Relaxed crystal structures

FeTiN2 (R-3m), no spin, relaxed in r2SCAN:
{"group": "R-3m", "cell": {"a": 2.999, "c": 13.172}, "sites": [["Fe", "3a", 0, 0, 0], ["Ti", "3b", 0, 0, 0.5], ["N", "6c", 0, 0, 0.2539]]}

TiOs3 (R-3m), relaxed in r2SCAN:
{"group": "R-3m", "cell": {"a": 2.739, "c": 26.817}, "sites": [["Os", "3a", 0, 0, 0], ["Ti", "3b", 0, 0, 0.5], ["Os", "6c", 0, 0, 0.2517]]}

TiIr3 (R-3m), relaxed in r2SCAN:
{"group": "R-3m", "cell": {"a": 2.746, "c": 26.659}, "sites": [["Ir", "3a", 0, 0, 0], ["Ti", "3b", 0, 0, 0.5], ["Ir", "6c", 0, 0, 0.2484]]}
